Relaxed structures: Fm-3m Li3Sb(100) on Pm-3m BaSnO3(100)

4 cells of Li3Sb(100) on 5 of BaSnO3(100), with [01-1] along [012]; the film is strained by −0.1% and −0.1% in the plane and +0.3% along its normal. The learned potential PET-MAD placed the film on the substrate, for up to three pairs of terminations. DFT then relaxed up to 6 Å on each side of the interface, with the rest of the substrate held and the rest of the film rigid, and the same atoms of each slab alone.

The interface (25 Ba, 84 Li, 75 O, 28 Sb and 25 Sn atoms), relaxed in r2SCAN+rVV10:
237
Lattice="4.1233 8.2465 0 -8.2465 4.1233 0 0 0 56" pbc="T T F"
O -2.065 2.06 6.741
O -6.188 6.183 6.741
O -2.065 6.183 6.741
O 2.059 6.183 6.741
O -2.065 10.307 6.741
Ba -8.245 4.122 6.865
Ba -4.122 4.122 6.865
Ba 0.001 4.122 6.865
Ba -4.122 8.245 6.865
Ba 0.001 8.245 6.865
Sn -2.063 2.059 8.78
O 0 2.06 8.802
O -6.184 4.122 8.802
O -2.061 4.122 8.802
Sn -6.186 6.183 8.78
O -4.123 6.183 8.802
Sn -2.063 6.183 8.78
O 0 6.183 8.802
Sn 2.061 6.183 8.78
O -6.184 8.245 8.802
O -2.061 8.245 8.802
O 2.062 8.245 8.802
O -4.123 10.307 8.802
Sn -2.063 10.306 8.78
O 0 10.307 8.802
O -2.063 2.062 10.851
Ba -4.126 4.12 10.88
Ba -0.003 4.12 10.88
O -6.186 6.185 10.851
O -2.063 6.185 10.851
O 2.061 6.185 10.851
Ba -4.126 8.244 10.88
Ba -0.002 8.244 10.88
Ba 4.121 8.244 10.88
O -2.063 10.309 10.851
O -4.123 2.062 12.914
Sn -2.062 2.062 12.914
O 0 2.062 12.914
O -6.185 4.123 12.914
O -2.062 4.123 12.914
O 2.062 4.123 12.914
Sn -6.185 6.185 12.914
O -4.123 6.185 12.914
Sn -2.062 6.185 12.914
O 0 6.185 12.914
Sn 2.062 6.185 12.914
O -2.062 8.247 12.914
O 2.062 8.246 12.914
O -4.123 10.308 12.914
Sn -2.062 10.308 12.914
Ba 0 0 14.976
O -2.062 2.062 14.976
Ba -4.123 4.123 14.976
Ba 0 4.123 14.976
O -6.185 6.185 14.976
O -2.062 6.185 14.976
O 2.062 6.185 14.976
Ba -4.123 8.246 14.976
Ba 0 8.246 14.976
O -2.062 10.308 14.976
O -4.123 2.062 17.038
Sn -2.062 2.062 17.038
O 0 2.062 17.038
O -6.185 4.123 17.038
O -2.062 4.123 17.038
O 2.062 4.123 17.038
Sn -6.185 6.185 17.038
O -4.123 6.185 17.038
Sn -2.062 6.185 17.038
O 0 6.185 17.038
Sn 2.062 6.185 17.038
O -2.062 8.247 17.038
O 2.062 8.246 17.038
O -4.123 10.308 17.038
Sn -2.062 10.308 17.038
Ba 0 0 19.099
O -2.062 2.062 19.099
Ba -4.123 4.123 19.099
Ba 0 4.123 19.099
O -6.185 6.185 19.099
O -2.062 6.185 19.099
O 2.062 6.185 19.099
Ba -4.123 8.246 19.099
Ba 0 8.246 19.099
O -2.062 10.308 19.099
Sn -2.065 2.062 21.12
O -2.087 4.129 21.135
O 2.089 8.245 21.124
O 0.011 2.072 21.159
O -6.183 4.124 21.157
Sn -6.173 6.185 21.183
O -4.118 6.207 21.21
Sn -2.063 6.19 21.186
O 0.003 6.188 21.163
Sn 2.069 6.184 21.172
O -6.163 8.246 21.215
O -2.073 8.253 21.22
O -4.122 10.296 21.21
Sn -2.066 10.312 21.187
O -0.01 10.299 21.167
O -2.062 2.053 23.138
Ba 0.007 4.112 23.08
Ba -0.017 8.262 23.115
Ba -4.117 12.35 23.117
Ba -4.112 4.175 23.163
O -6.178 6.062 23.301
O -2.004 6.135 23.308
O 2.008 6.277 23.272
Ba -4.098 8.23 23.338
O -2.072 10.415 23.324
Sn -2.059 2.078 25.146
O 1.824 4.174 25.063
O -0.072 1.745 25.24
O -1.687 4.074 25.205
O -1.776 8.191 25.166
O 1.772 8.31 25.248
O -4.036 2.444 25.253
O -4.167 6.141 25.441
Sn -6.28 6.247 25.425
Sn 2.055 6.22 25.364
O -4.106 10.347 25.45
Sn -1.959 10.261 25.449
Sn -2.03 6.141 25.485
O -6.23 4.156 25.896
O 0.071 6.191 26.006
Li -0.005 0.002 26.131
Li 0.015 4.196 26.183
Li 0.047 8.183 26.289
Li -4.242 4.075 26.353
Li -4.193 6.798 27.282
Li -4.081 9.748 27.356
Li -6.472 4.197 27.936
Li 0.288 6.076 28.001
Sb 1.487 3.053 28.247
Sb -1.398 9.694 28.256
Sb -2.477 5.116 28.369
Li -1.558 2.314 28.529
Sb 2.869 7.63 28.474
Li -4.154 3.33 29.791
Li -2.066 7.478 29.799
Li 0.776 8.577 29.795
Li 2.306 5.219 29.989
Li -3.197 10.592 30.045
Li -4.951 6.355 30.09
Li 0.351 1.346 30.185
Li -0.507 4.254 30.158
Sb -2.02 2.281 31.497
Li 2.917 7.536 31.479
Li -2.834 5.351 31.589
Sb 0.101 6.493 31.597
Sb -6.009 4.266 31.674
Sb -3.936 8.46 31.689
Li -1.05 9.537 31.695
Li 0.115 1.257 33.228
Li -4.009 3.318 33.228
Li -0.916 4.349 33.228
Li 2.176 5.38 33.228
Li -5.04 6.411 33.228
Li -1.947 7.441 33.228
Li 1.146 8.472 33.228
Li -2.978 10.534 33.228
Li -1.947 2.287 34.863
Sb 1.145 3.318 34.863
Li -6.07 4.349 34.863
Sb -2.978 5.38 34.863
Li 0.115 6.411 34.863
Sb 3.207 7.441 34.863
Li -4.009 8.472 34.863
Sb -0.916 9.503 34.863
Li 0.115 1.257 36.499
Li -4.009 3.318 36.499
Li -0.916 4.349 36.499
Li 2.176 5.38 36.499
Li -5.04 6.411 36.499
Li -1.947 7.441 36.499
Li 1.146 8.472 36.499
Li -2.978 10.534 36.499
Sb -1.947 2.287 38.134
Li 1.145 3.318 38.134
Sb -6.07 4.349 38.134
Li -2.978 5.38 38.134
Sb 0.115 6.411 38.134
Li 3.207 7.441 38.134
Sb -4.009 8.472 38.134
Li -0.916 9.503 38.134
Li 0.115 1.257 39.77
Li -4.009 3.318 39.77
Li -0.916 4.349 39.77
Li 2.176 5.38 39.77
Li -5.04 6.411 39.77
Li -1.947 7.441 39.77
Li 1.146 8.472 39.77
Li -2.978 10.534 39.77
Li -1.947 2.287 41.405
Sb 1.145 3.318 41.405
Li -6.07 4.349 41.405
Sb -2.978 5.38 41.405
Li 0.115 6.411 41.405
Sb 3.207 7.441 41.405
Li -4.009 8.472 41.405
Sb -0.916 9.503 41.405
Li 0.115 1.257 43.041
Li -4.009 3.318 43.041
Li -0.916 4.349 43.041
Li 2.176 5.38 43.041
Li -5.04 6.411 43.041
Li -1.947 7.441 43.041
Li 1.146 8.472 43.041
Li -2.978 10.534 43.041
Sb -1.948 2.288 44.629
Sb -6.071 4.349 44.629
Sb 0.114 6.411 44.629
Sb -4.01 8.473 44.629
Li 1.148 3.317 44.651
Li -2.975 5.378 44.651
Li 3.21 7.44 44.651
Li -0.914 9.502 44.651
Li -0.916 4.348 46.234
Li -5.04 6.41 46.234
Li 1.145 8.471 46.234
Li -2.978 10.533 46.234
Li 0.122 1.262 46.272
Li -4.001 3.324 46.272
Li 2.184 5.385 46.272
Li -1.94 7.447 46.272
Li -1.945 2.274 47.626
Li -6.068 4.336 47.626
Li 0.117 6.398 47.626
Li -4.007 8.459 47.626
Sb 1.152 3.33 47.93
Sb -2.971 5.392 47.93
Sb 3.214 7.454 47.93
Sb -0.909 9.515 47.93
Li -0.924 4.33 49.312
Li -5.048 6.392 49.312
Li 1.137 8.454 49.312
Li -2.986 10.515 49.312

The strained slab of Fm-3m Li3Sb(100) alone (84 Li and 28 Sb atoms), relaxed in r2SCAN+rVV10:
112
Lattice="4.1233 8.2465 0 -8.2465 4.1233 0 0 0 35.84" pbc="T T F"
Li -0.692 4.352 6.62
Li -3.977 3.508 6.679
Li 0.912 8.464 6.689
Li 0.156 1.129 6.756
Li -3.383 10.246 6.93
Li -4.481 7.001 7.317
Sb 1.197 3.175 8.035
Sb -0.992 9.759 7.968
Sb -2.67 5.243 8.148
Sb 2.958 7.542 8.1
Li -1.866 2.364 8.505
Li 0.166 6.245 8.528
Li -5.921 4.46 8.555
Li -2.061 7.632 9.578
Li 2.311 5.244 9.774
Li 1.003 8.581 9.809
Li -3.063 10.526 9.784
Li -3.967 3.311 9.88
Li 0.133 1.288 9.951
Li -0.595 4.169 10.081
Li -5.311 6.603 10.153
Sb -6.054 4.284 11.429
Li -2.864 5.474 11.35
Sb 0.1 6.502 11.372
Sb -1.999 2.256 11.461
Li 3.102 7.451 11.489
Sb -3.924 8.519 11.468
Li -0.986 9.523 11.56
Li 0.116 1.273 13.066
Li -4.008 3.335 13.066
Li -0.915 4.366 13.066
Li 2.177 5.397 13.066
Li -5.038 6.428 13.066
Li -1.946 7.458 13.066
Li 1.147 8.489 13.066
Li -2.977 10.551 13.066
Li -1.946 2.304 14.702
Sb 1.147 3.335 14.702
Li -6.069 4.366 14.702
Sb -2.977 5.397 14.702
Li 0.116 6.428 14.702
Sb 3.208 7.458 14.702
Li -4.008 8.489 14.702
Sb -0.915 9.52 14.702
Li 0.116 1.273 16.338
Li -4.008 3.335 16.338
Li -0.915 4.366 16.338
Li 2.177 5.397 16.338
Li -5.038 6.428 16.338
Li -1.946 7.458 16.338
Li 1.147 8.489 16.338
Li -2.977 10.551 16.338
Sb -1.946 2.304 17.973
Li 1.147 3.335 17.973
Sb -6.069 4.366 17.973
Li -2.977 5.397 17.973
Sb 0.116 6.428 17.973
Li 3.208 7.458 17.973
Sb -4.008 8.489 17.973
Li -0.915 9.52 17.973
Li 0.116 1.273 19.609
Li -4.008 3.335 19.609
Li -0.915 4.366 19.609
Li 2.177 5.397 19.609
Li -5.038 6.428 19.609
Li -1.946 7.458 19.609
Li 1.147 8.489 19.609
Li -2.977 10.551 19.609
Li -1.946 2.304 21.244
Sb 1.147 3.335 21.244
Li -6.069 4.366 21.244
Sb -2.977 5.397 21.244
Li 0.116 6.428 21.244
Sb 3.208 7.458 21.244
Li -4.008 8.489 21.244
Sb -0.915 9.52 21.244
Li 0.116 1.273 22.88
Li -4.008 3.335 22.88
Li -0.915 4.366 22.88
Li 2.177 5.397 22.88
Li -5.038 6.428 22.88
Li -1.946 7.458 22.88
Li 1.147 8.489 22.88
Li -2.977 10.551 22.88
Sb -1.947 2.305 24.468
Li 1.149 3.334 24.49
Sb -6.07 4.366 24.468
Li -2.974 5.395 24.49
Sb 0.115 6.428 24.468
Li 3.211 7.457 24.49
Sb -4.008 8.489 24.468
Li -0.913 9.519 24.49
Li 0.123 1.279 26.111
Li -4 3.341 26.111
Li -0.915 4.365 26.073
Li 2.185 5.402 26.111
Li -5.038 6.426 26.073
Li -1.938 7.464 26.111
Li 1.146 8.488 26.073
Li -2.977 10.55 26.073
Li -1.944 2.291 27.465
Li -6.067 4.353 27.465
Li 0.118 6.414 27.465
Li -4.006 8.476 27.465
Sb 1.153 3.347 27.769
Sb -2.97 5.409 27.769
Sb 3.215 7.471 27.769
Sb -0.908 9.532 27.769
Li -0.923 4.347 29.151
Li -5.047 6.409 29.151
Li 1.138 8.47 29.151
Li -2.985 10.532 29.151

The interface (25 Ba, 84 Li, 75 O, 28 Sb and 25 Sn atoms), relaxed in r2SCAN+rVV10:
237
Lattice="4.1233 8.2465 0 -8.2465 4.1233 0 0 0 56" pbc="T T F"
Sn -2.063 2.06 6.577
O -0.001 2.059 6.558
O -6.182 4.122 6.558
O -2.059 4.122 6.558
Sn -6.187 6.184 6.577
O -4.124 6.182 6.558
Sn -2.063 6.184 6.577
O -0.001 6.182 6.558
Sn 2.06 6.184 6.577
O -6.182 8.245 6.558
O -2.059 8.245 6.558
O 2.064 8.245 6.558
O -4.124 10.306 6.558
Sn -2.063 10.307 6.577
O -0.001 10.306 6.558
Ba -4.125 4.12 8.55
Ba -0.002 4.12 8.55
Ba -4.125 8.243 8.55
Ba -0.002 8.243 8.55
Ba 4.122 8.243 8.55
O -2.062 2.061 8.603
O -6.185 6.184 8.603
O -2.062 6.184 8.603
O 2.062 6.184 8.603
O -2.062 10.307 8.603
O -4.123 2.061 10.659
Sn -2.061 2.06 10.665
O 0.001 2.061 10.659
O -6.183 4.122 10.66
O -2.059 4.122 10.66
Sn -6.184 6.183 10.665
O -4.123 6.184 10.659
Sn -2.061 6.183 10.665
O 0.001 6.184 10.659
Sn 2.062 6.183 10.665
O -6.183 8.245 10.66
O -2.059 8.245 10.66
O 2.064 8.245 10.66
O -4.122 10.308 10.659
Sn -2.061 10.306 10.665
Ba 0 0 12.72
O -2.062 2.062 12.72
Ba -4.123 4.123 12.72
Ba 0 4.123 12.72
O -6.185 6.185 12.72
O -2.062 6.185 12.72
O 2.062 6.185 12.72
Ba -4.123 8.246 12.72
Ba 0 8.246 12.72
O -2.062 10.308 12.72
O -4.123 2.062 14.781
Sn -2.062 2.062 14.781
O 0 2.062 14.781
O -6.185 4.123 14.781
O -2.062 4.123 14.781
O 2.062 4.123 14.781
Sn -6.185 6.185 14.781
O -4.123 6.185 14.781
Sn -2.062 6.185 14.781
O 0 6.185 14.781
Sn 2.062 6.185 14.781
O -2.062 8.247 14.781
O 2.062 8.246 14.781
O -4.123 10.308 14.781
Sn -2.062 10.308 14.781
Ba 0 0 16.843
O -2.062 2.062 16.843
Ba -4.123 4.123 16.843
Ba 0 4.123 16.843
O -6.185 6.185 16.843
O -2.062 6.185 16.843
O 2.062 6.185 16.843
Ba -4.123 8.246 16.843
Ba 0 8.246 16.843
O -2.062 10.308 16.843
O -4.123 2.062 18.904
Sn -2.062 2.062 18.904
O 0 2.062 18.904
O -6.185 4.123 18.904
O -2.062 4.123 18.904
O 2.062 4.123 18.904
Sn -6.185 6.185 18.904
O -4.123 6.185 18.904
Sn -2.062 6.185 18.904
O 0 6.185 18.904
Sn 2.062 6.185 18.904
O -2.062 8.247 18.904
O 2.062 8.246 18.904
O -4.123 10.308 18.904
Sn -2.062 10.308 18.904
Ba -4.119 4.116 20.932
Ba -0.004 4.13 20.931
O -6.184 6.184 20.943
Ba 0 8.246 20.946
Ba 4.12 8.238 20.928
Ba -4.12 8.255 20.928
O -2.1 2.059 20.97
O -2.024 6.186 20.97
O 2.043 6.21 20.973
O -2.042 10.285 20.973
O -0.006 2.056 22.927
O -4.117 6.189 22.93
Sn -2.053 2.057 23.038
O -6.161 4.1 22.976
O 2.04 4.146 22.972
Sn -6.186 6.185 22.977
Sn -2.07 6.19 23.037
Sn 2.057 6.197 23.048
O -4.122 10.309 23.009
Sn -2.054 10.296 23.047
O -4.109 2.067 23.107
O -2.062 4.124 23.055
O -0.012 6.179 23.106
O 2.035 8.242 23.057
O -2.034 8.25 23.053
Ba -4.154 4.143 24.945
Ba 0.027 4.107 24.94
Ba -8.167 4.158 24.903
Ba -4.199 8.209 24.899
O -6.188 6.186 24.971
O -1.915 2.05 25.089
O 2.078 6.147 25.12
O -2.205 6.199 25.088
Ba 0.002 8.245 25.074
O -2.073 10.339 25.119
Li -1.706 1.912 26.861
Li 2.103 5.809 26.919
Li -2.414 6.337 26.862
Li -2.091 10.654 26.92
Li 0.773 3.185 28.406
Sb -7.617 4.389 28.405
Sb -4.723 7.932 28.401
Sb -3.702 2.125 28.476
Li -4.838 4.993 28.458
Sb -0.41 6.057 28.466
Li 1.866 7.819 28.757
Li -1.857 8.636 28.77
Li -2.042 4.088 29.781
Li -4.119 10.285 29.917
Li -1.113 1.305 30.185
Li -5.479 3.061 30.212
Li 1.366 5.122 30.203
Li -2.983 6.878 30.181
Li -6.182 6.157 30.344
Li 0.008 8.211 30.41
Li -3.227 2.229 31.724
Li -0.88 5.953 31.732
Sb 0.015 3.128 31.833
Li -7.433 4.117 31.805
Sb -4.124 5.058 31.825
Sb 2.133 7.23 31.828
Li -4.916 8.193 31.795
Sb -2.117 9.199 31.83
Li -1.023 1 33.472
Li -5.146 3.062 33.472
Li -2.054 4.092 33.472
Li 1.039 5.123 33.472
Li -6.177 6.154 33.472
Li -3.084 7.185 33.472
Li 0.008 8.216 33.472
Li -4.115 10.277 33.472
Sb -3.084 2.031 35.108
Li 0.008 3.062 35.108
Sb -7.208 4.092 35.108
Li -4.115 5.123 35.108
Sb -1.023 6.154 35.108
Li 2.07 7.185 35.108
Sb -5.146 8.216 35.108
Li -2.054 9.246 35.108
Li -1.023 1 36.744
Li -5.146 3.062 36.744
Li -2.054 4.092 36.744
Li 1.039 5.123 36.744
Li -6.177 6.154 36.744
Li -3.084 7.185 36.744
Li 0.008 8.216 36.744
Li -4.115 10.277 36.744
Li -3.084 2.031 38.379
Sb 0.008 3.062 38.379
Li -7.208 4.092 38.379
Sb -4.115 5.123 38.379
Li -1.023 6.154 38.379
Sb 2.07 7.185 38.379
Li -5.146 8.216 38.379
Sb -2.054 9.246 38.379
Li -1.023 1 40.015
Li -5.146 3.062 40.015
Li -2.054 4.092 40.015
Li 1.039 5.123 40.015
Li -6.177 6.154 40.015
Li -3.084 7.185 40.015
Li 0.008 8.216 40.015
Li -4.115 10.277 40.015
Sb -3.084 2.031 41.651
Li 0.008 3.062 41.651
Sb -7.208 4.092 41.651
Li -4.115 5.123 41.651
Sb -1.023 6.154 41.651
Li 2.07 7.185 41.651
Sb -5.146 8.216 41.651
Li -2.054 9.246 41.651
Li -1.023 1 43.286
Li -5.146 3.062 43.286
Li -2.054 4.092 43.286
Li 1.039 5.123 43.286
Li -6.177 6.154 43.286
Li -3.084 7.185 43.286
Li 0.008 8.216 43.286
Li -4.115 10.277 43.286
Li -3.082 2.029 44.896
Sb 0.007 3.062 44.874
Li -7.205 4.091 44.896
Sb -4.116 5.123 44.874
Li -1.02 6.153 44.896
Sb 2.069 7.185 44.874
Li -5.144 8.214 44.896
Sb -2.055 9.247 44.874
Li -1.023 0.999 46.479
Li -5.146 3.061 46.479
Li -2.046 4.098 46.517
Li 1.039 5.122 46.479
Li -6.169 6.159 46.517
Li -3.084 7.184 46.479
Li 0.016 8.221 46.517
Li -4.108 10.283 46.517
Li 0.01 3.048 47.871
Li -4.113 5.11 47.871
Li 2.072 7.172 47.871
Li -2.052 9.233 47.871
Sb -3.078 2.043 48.175
Sb -7.201 4.104 48.175
Sb -1.016 6.166 48.175
Sb -5.139 8.228 48.175
Li -1.031 0.981 49.557
Li -5.154 3.043 49.557
Li 1.031 5.104 49.557
Li -3.093 7.166 49.557
